Relaxed structures from a DFT study of C on Si's site near the interface of nitrided SiO2 on the polar faces of 4H-SiC

They can include metastable forms and reference structures, such as a clean host or a free molecule. Learned potentials proposed many of the starting structures, and made any amorphous part.

A periodic cell (C167H6N26O124Si243, charge -2), relaxed in HSE06:
566
Lattice="10.6704 11.089 0 -11.524 11.089 0 -0.4669 -0.38 26.8402" pbc="T T T"
C -3.54 11.796 0.569
C 7.561 11.793 0.567
C 3.286 7.295 0.717
C 0.201 7.951 0.694
C -9.495 13.155 0.741
C 1.6 13.156 0.735
C 2.856 18.389 0.717
C -0.226 19.04 0.711
C -0.97 2.944 0.825
C -4.767 6.524 0.768
C -1.4 14.035 0.829
C -5.191 17.61 0.784
C 1.211 5.064 0.888
N -2.728 8.793 0.91
N 8.374 8.79 0.927
N -5.697 9.572 0.899
N 5.403 9.569 0.901
N -0.557 10.978 0.923
N 10.543 10.975 0.932
C 0.781 16.155 0.894
N -1.854 5.83 1.025
N -8.652 10.256 0.975
N 2.446 10.255 0.966
N -6.522 12.473 0.96
N 4.575 12.471 0.951
N -4.432 14.704 1.006
N 6.661 14.702 0.989
N -7.333 15.378 1.009
N 3.76 15.38 0.998
N -2.28 16.918 1.041
Si -6.076 7.862 1.317
Si 5.023 7.858 1.323
Si -1.056 9.294 1.32
Si -3.999 10.012 1.287
Si 7.102 10.01 1.292
Si -1.799 12.229 1.34
Si 9.303 12.228 1.345
Si -1.478 20.383 1.34
Si -3.056 7.082 1.425
Si 1.988 8.554 1.357
Si -6.964 10.765 1.405
Si 4.136 10.763 1.395
Si -9.95 11.42 1.402
Si 1.146 11.418 1.387
Si -4.85 13 1.39
Si 6.251 12.997 1.377
Si -7.768 13.684 1.409
Si 3.33 13.684 1.393
Si -3.481 18.17 1.442
Si 1.559 19.648 1.369
Si 0.762 3.339 1.458
Si -2.328 4.142 1.457
Si 2.94 5.519 1.462
Si -0.165 6.256 1.489
Si 0.333 14.429 1.455
Si -2.755 15.232 1.47
Si -5.688 15.868 1.48
Si 5.41 15.872 1.459
Si 2.512 16.614 1.455
Si -0.593 17.346 1.504
C -6.111 7.78 3.22
C 4.988 7.777 3.226
C 1.987 8.502 3.246
C -0.976 9.247 3.224
C -3.973 10.037 3.204
C 7.127 10.036 3.21
C -1.848 12.231 3.236
C 9.255 12.231 3.239
C -1.397 20.337 3.246
C 0.738 3.344 3.313
C -2.276 4.095 3.311
C 2.875 5.567 3.321
C -0.126 6.299 3.329
C -3.127 7.065 3.291
C -6.961 10.74 3.28
C 4.137 10.739 3.273
C -9.95 11.481 3.281
C 1.146 11.475 3.269
C -4.823 12.954 3.274
C 6.28 12.951 3.26
C -7.822 13.686 3.292
C 3.28 13.687 3.28
C 0.313 14.43 3.316
C -2.699 15.183 3.33
C -5.676 15.916 3.34
C 5.421 15.924 3.317
C 2.447 16.663 3.317
C -0.553 17.385 3.348
C -3.55 18.15 3.31
C 1.556 19.598 3.259
Si 0.299 1.621 3.929
Si -0.56 4.572 3.942
Si -3.548 5.337 3.936
Si 4.574 6.065 3.937
Si 1.583 6.791 3.93
Si -1.415 7.546 3.919
Si -4.405 8.306 3.88
Si 6.694 8.304 3.888
Si -7.395 9.012 3.892
Si 3.704 9.01 3.886
Si 0.716 9.744 3.89
Si -2.265 10.494 3.865
Si 8.837 10.497 3.876
Si -5.252 11.237 3.906
Si 5.847 11.236 3.9
Si -8.244 11.967 3.933
Si 2.855 11.964 3.912
Si -0.134 12.701 3.907
Si -3.128 13.448 3.921
Si 7.978 13.45 3.911
Si 4.996 14.185 3.916
Si 2.021 14.927 3.935
Si 4.15 17.159 3.926
Si 1.158 17.889 3.939
Si -1.839 18.639 3.939
Si 0.296 20.85 3.925
Si 2.439 3.831 3.958
Si -6.118 14.177 3.952
Si -0.984 15.658 3.951
Si -3.977 16.422 3.957
C 0.301 1.63 5.806
C 2.428 3.833 5.828
C -0.569 4.589 5.794
C -3.556 5.337 5.806
C 4.571 6.065 5.813
C 1.58 6.796 5.809
C -1.421 7.554 5.795
C -4.409 8.291 5.779
C 6.69 8.288 5.787
C -7.39 9.003 5.784
C 3.707 9.007 5.785
C 0.723 9.742 5.781
C -2.265 10.489 5.763
C 8.835 10.49 5.771
C -5.246 11.231 5.792
C 5.846 11.231 5.793
C -8.232 11.96 5.81
C 2.86 11.967 5.799
C -0.132 12.703 5.792
C -3.125 13.446 5.806
C 7.98 13.448 5.793
C -6.126 14.174 5.844
C 5 14.187 5.798
C 2.015 14.931 5.812
C -0.983 15.667 5.824
C -3.981 16.417 5.83
C 4.145 17.157 5.804
C 1.155 17.895 5.821
C -1.839 18.641 5.819
C 0.308 20.86 5.826
Si -2.272 4.1 6.412
Si 2.862 5.555 6.435
Si -0.143 6.313 6.416
Si -3.126 7.059 6.422
Si -6.108 7.789 6.43
Si 4.989 7.782 6.43
Si 2.003 8.513 6.431
Si -0.986 9.267 6.418
Si -3.972 10.005 6.418
Si 7.132 10.005 6.418
Si -6.949 10.723 6.428
Si 4.14 10.731 6.421
Si 1.15 11.463 6.407
Si -1.843 12.207 6.407
Si 9.271 12.214 6.412
Si 6.281 12.954 6.424
Si 3.298 13.695 6.42
Si 0.303 14.431 6.423
Si -2.702 15.177 6.427
Si 5.417 15.919 6.429
Si 2.442 16.663 6.43
Si -0.558 17.406 6.431
Si -3.55 18.145 6.437
Si -1.397 20.371 6.44
Si 0.714 3.357 6.5
Si -9.929 11.515 6.482
Si -4.835 12.946 6.458
Si -7.851 13.67 6.497
Si -5.695 15.903 6.451
Si 1.583 19.623 6.465
C -1.41 1.125 8.276
C 0.599 3.474 8.292
C -2.328 4.109 8.271
C -5.271 4.823 8.311
C 2.858 5.564 8.299
C -0.155 6.369 8.279
C -3.124 7.054 8.31
C -6.099 7.764 8.317
C 4.99 7.774 8.316
C -9.07 8.531 8.349
C 2.007 8.519 8.322
C -0.978 9.283 8.306
C -3.955 9.991 8.307
C 7.131 9.999 8.306
C -6.904 10.677 8.29
C 4.142 10.725 8.314
C 1.159 11.458 8.284
C -1.834 12.2 8.281
C -4.83 12.932 8.333
C 6.272 12.951 8.307
C 3.303 13.693 8.295
C 0.305 14.432 8.3
C -2.709 15.183 8.294
C -5.718 15.877 8.33
C 2.446 16.654 8.303
C -0.562 17.413 8.302
C -3.547 18.139 8.324
C -1.373 20.394 8.324
C -9.84 11.57 8.363
C -7.901 13.579 8.377
Si -1.011 2.885 8.831
Si -0.052 -0.021 8.942
Si -3.985 3.599 8.925
Si 1.117 5.102 8.854
Si -1.833 5.811 8.911
Si -4.826 6.541 8.941
Si 0.287 8.042 8.941
Si -2.678 8.775 8.936
Si -5.658 9.478 8.94
Si 5.427 9.49 8.945
Si -0.544 10.994 8.934
Si -3.543 11.72 8.938
Si 7.573 11.728 8.928
Si 4.572 12.453 8.937
Si 1.607 13.17 8.887
Si -1.439 13.932 8.869
Si -4.415 14.658 8.941
Si 3.708 15.42 8.949
Si 0.733 16.196 8.893
Si -2.258 16.899 8.937
Si -5.267 17.616 8.947
Si -3.091 19.88 8.942
Si 4.063 4.258 8.957
Si -7.81 7.29 8.961
Si 3.28 7.266 8.951
Si 2.433 10.234 8.953
Si -8.612 10.334 8.991
Si -6.608 12.396 8.974
Si -0.109 19.138 8.957
C -8.905 12.6 9.142
C -9.366 13.054 10.538
C -1.019 2.827 10.677
C 1.173 5.116 10.714
C 1.624 13.153 10.747
C -1.434 13.922 10.718
C -3.961 3.591 10.817
C -1.819 5.797 10.812
C -4.813 6.534 10.836
C 0.287 8.021 10.848
C -2.67 8.772 10.83
C -5.664 9.467 10.847
C 5.422 9.478 10.844
C -11.612 10.999 10.843
C -0.525 10.99 10.84
C -3.516 11.711 10.836
C 7.566 11.717 10.822
C 4.57 12.449 10.831
C -4.381 14.678 10.836
C 0.743 16.195 10.754
C -2.247 16.887 10.837
C -5.245 17.625 10.84
C -3.098 19.868 10.833
Si 0.807 3.264 10.907
C -7.805 7.255 10.87
C 3.287 7.266 10.855
C -8.644 10.193 10.887
C 2.431 10.225 10.864
C -6.49 12.426 10.855
C -7.38 15.4 10.86
C 3.724 15.41 10.857
C -0.137 19.105 10.867
Si 0.31 14.421 11.139
Si -1.375 1.151 11.404
Si -2.216 4.05 11.393
Si -0.104 6.262 11.445
Si -3.093 7.037 11.418
Si -3.965 9.99 11.449
Si 7.129 9.999 11.443
Si -1.805 12.227 11.434
Si -4.806 12.948 11.441
Si 6.283 12.958 11.425
Si -7.796 13.648 11.434
Si -2.657 15.149 11.433
Si -3.529 18.135 11.427
Si -5.223 4.813 11.468
Si 2.838 5.528 11.459
Si -6.099 7.741 11.488
Si 4.989 7.743 11.482
Si -9.096 8.483 11.488
Si 1.991 8.486 11.473
Si -0.969 9.274 11.466
Si -6.94 10.71 11.468
Si 4.148 10.719 11.453
Si -9.889 11.467 11.477
Si 1.171 11.478 11.496
Si 3.285 13.683 11.456
Si -5.664 15.898 11.466
Si 2.425 16.623 11.489
Si -0.542 17.367 11.485
Si -1.39 20.379 11.464
C 0.806 3.258 12.693
C 0.318 14.41 12.864
C -1.357 1.163 13.305
C -2.172 4.036 13.308
C -3.083 7.045 13.286
C -3.972 9.997 13.34
C 7.12 10.004 13.332
C 4.146 10.703 13.346
C -1.783 12.251 13.335
C -4.819 12.962 13.315
C 6.27 12.967 13.298
C -7.813 13.678 13.35
C -3.517 18.143 13.294
C -5.175 4.82 13.386
C 2.834 5.487 13.399
C -0.111 6.231 13.398
C -6.114 7.708 13.415
C 4.976 7.711 13.406
C -9.117 8.466 13.38
C 1.976 8.471 13.363
C -0.973 9.299 13.379
C -6.94 10.692 13.363
C 3.272 13.693 13.366
C -2.611 15.132 13.354
C -5.61 15.91 13.385
C 2.408 16.58 13.43
C -0.547 17.334 13.442
C -1.4 20.397 13.379
C -9.908 11.485 13.475
C 1.175 11.497 13.488
Si -0.327 4.339 13.745
Si 0.387 1.826 13.794
Si 2.226 3.708 13.787
Si -2.667 2.352 13.893
Si -3.404 5.314 13.894
Si -1.4 7.558 13.93
Si -7.399 8.968 13.93
Si 3.692 8.97 13.914
Si -2.281 10.543 13.938
Si 8.818 10.555 13.924
Si -5.253 11.239 13.942
Si 5.841 11.245 13.929
Si -0.058 12.921 13.885
Si -3.104 13.439 13.922
Si 1.794 14.816 13.878
Si -0.791 15.464 13.887
Si -3.854 16.414 13.911
Si -1.838 18.669 13.944
Si 4.555 5.946 14.033
Si -6.53 5.951 14.046
Si -4.38 8.249 13.958
Si 6.707 8.259 13.955
Si -8.173 11.964 13.992
Si 2.918 11.969 13.995
Si -6.091 14.203 13.972
Si 5.009 14.207 13.976
Si 1.575 6.707 14.054
Si -10.366 9.735 14.053
Si 0.729 9.73 14.054
Si 1.149 17.811 14.08
C 0.744 3.295 15.045
C 0.317 14.381 15.176
H -4.358 8.239 15.439
H 6.72 8.256 15.436
O -2.694 2.196 15.537
O -3.112 5.426 15.512
O 3.495 8.926 15.54
O -3.561 16.543 15.528
O -7.599 8.92 15.556
O -2.534 10.731 15.576
O 8.563 10.745 15.562
O -7.87 12.054 15.622
O 3.225 12.051 15.621
O -3.114 13.274 15.565
O 4.552 5.667 15.681
N -1.562 7.747 15.65
N -5.208 11.496 15.689
N 5.887 11.501 15.676
N -6.141 14.188 15.741
N 4.957 14.186 15.743
O 4.135 16.755 15.691
N -2.009 18.863 15.662
N 1.637 6.777 15.844
N 0.748 9.413 15.804
N 0.315 20.512 15.807
N 1.207 17.877 15.867
H 0.699 3.293 16.131
Si -3.587 11.84 16.18
Si 7.51 11.853 16.163
Si -8.965 8.433 16.276
Si 2.138 8.417 16.262
Si 4.641 12.549 16.276
Si -6.455 12.552 16.277
H 0.301 14.353 16.264
Si -2.08 6.29 16.404
Si -2.529 17.41 16.417
O -0.715 5.417 16.7
Si -0.602 8.752 16.679
Si -6.506 15.578 16.713
Si 4.597 15.574 16.721
O -1.163 16.532 16.704
Si -1.037 19.862 16.684
Si 0.626 6.241 17.163
Si 0.183 17.348 17.176
O -4.966 5.168 17.705
O -2.852 6.743 17.724
O 0.043 7.665 17.712
O 7.502 11.97 17.746
O -5.4 16.264 17.7
O -3.297 17.856 17.741
O -0.4 18.772 17.721
O -8.527 8.448 17.812
O 2.591 8.412 17.795
O -1.296 9.673 17.818
O -3.589 11.952 17.763
O -7.588 15.017 17.831
O 3.51 15.012 17.834
O -1.741 20.78 17.821
O -6.606 12.606 17.898
O 4.483 12.597 17.895
Si -4.198 6.339 18.5
Si -4.642 17.432 18.509
O 1.168 5.649 18.604
O 0.724 16.75 18.612
O -5.103 7.672 18.681
O 5.968 7.669 18.691
Si -7.513 13.672 18.741
Si 3.571 13.661 18.737
O 0.308 0.645 18.809
O -0.164 11.745 18.83
O 2.084 13.065 18.933
O -8.994 13.071 18.957
Si -1.082 10.456 19.207
Si 7.208 11.476 19.241
Si -1.498 21.566 19.204
Si 2.467 8.851 19.324
O -5.076 10.335 19.298
O 6.052 10.334 19.291
O 2.054 10.413 19.344
Si -3.896 11.454 19.254
Si -8.625 8.853 19.351
O -9 10.423 19.415
Si 1.288 11.824 19.547
Si -9.787 11.829 19.567
Si -5.551 8.83 19.72
Si 5.54 8.843 19.719
O -2.532 10.789 19.763
O 8.591 10.862 19.763
O -3.642 5.808 19.915
O -4.081 16.895 19.921
Si 0.691 6.374 20.014
O -7.139 8.745 19.963
O 3.949 8.795 19.953
Si 0.25 17.473 20.024
O -0.945 6.201 20.12
O 1.439 7.835 20.071
O -4.093 12.792 20.134
O 6.981 12.812 20.118
O -1.387 17.303 20.127
O 1.004 18.93 20.085
O -6.901 13.873 20.217
O 4.172 13.853 20.218
O -0.374 9.822 20.563
O -0.802 20.923 20.561
Si -2.286 5.506 20.742
Si -2.722 16.594 20.744
O -2.176 3.877 20.847
O -2.599 14.965 20.839
O -4.869 8.469 21.131
O 6.202 8.471 21.135
O -10.115 11.98 21.16
O 1.002 11.958 21.15
Si -3.191 2.699 21.32
Si -3.603 13.783 21.325
O 1.195 5.677 21.394
O 0.751 16.768 21.402
Si -6.395 13.698 21.737
Si 4.69 13.693 21.735
Si -10.891 10.704 21.826
Si 0.213 10.693 21.823
O -4.974 14.465 21.875
O 6.107 14.47 21.867
O -2.532 6.106 22.213
O -3.475 10.419 22.169
O 7.624 10.406 22.152
O -6.079 12.164 22.169
O 5.017 12.164 22.177
O -2.965 17.179 22.222
O -2.477 1.831 22.488
Si -4.477 9.207 22.495
Si 6.614 9.205 22.495
O -2.881 12.927 22.498
O -0.575 0.078 22.768
O -9.84 9.946 22.799
O 1.261 9.937 22.801
O -0.992 11.164 22.765
O -7.523 14.21 22.757
O 3.56 14.206 22.753
Si 1.293 5.78 23
Si -2.548 11.426 23.011
Si 8.536 11.421 23
Si 0.857 16.874 23.006
O -5.762 9.815 23.252
O 5.342 9.82 23.267
O -3.751 8.146 23.423
O 7.341 8.139 23.417
O 1.847 4.368 23.517
Si -3.363 6.595 23.487
O 2.332 6.92 23.468
Si -6.229 11.326 23.546
O 1.412 15.46 23.521
Si -3.793 17.679 23.494
O 1.899 18.013 23.467
Si 4.868 11.329 23.555
O -4.698 5.703 23.686
O -5.124 16.784 23.701
O -0.093 6.103 23.753
O -0.525 17.199 23.766
O -7.788 11.307 23.877
O 3.308 11.304 23.885
Si 3.19 3.663 24.036
Si 2.757 14.754 24.033
Si -9.062 10.375 24.163
Si 2.035 10.37 24.166
O -2.896 11.112 24.576
O 8.183 11.102 24.563
O -6.522 7.32 24.67
O 4.58 7.318 24.679
O 4.194 4.686 24.781
Si -5.81 5.872 24.836
O -2.452 6.534 24.797
Si -8.115 7.532 24.803
Si 2.986 7.527 24.806
O -5.372 11.95 24.788
O 5.72 11.96 24.797
O 3.768 15.776 24.77
O -2.882 17.632 24.806
Si 5.288 5.868 24.851
O -8.541 9.064 24.922
O 2.554 9.06 24.927
Si -0.97 6.047 25.114
O -10.006 11.241 25.133
O 1.086 11.241 25.13
O -8.878 13.635 25.07
O 2.213 13.637 25.068
Si -1.402 17.142 25.126
O -0.044 2.174 25.238
O -0.479 13.266 25.239
O -2.811 2.357 25.365
O -3.248 13.453 25.372
O -1.124 4.47 25.486
Si -3.916 11.954 25.536
Si 7.182 11.951 25.534
O -1.557 15.564 25.494
Si 1.432 1.666 25.708
Si 0.998 12.756 25.702
Si -1.357 2.912 25.854
Si -1.792 14.006 25.858
O 2.549 6.723 26.149
O -0.3 7.146 26.137
O 2.117 17.82 26.148
O -5.004 5.889 26.224
O -5.432 16.972 26.24
O -0.733 18.235 26.154
H 0.791 4.688 26.64
H 0.351 15.782 26.645
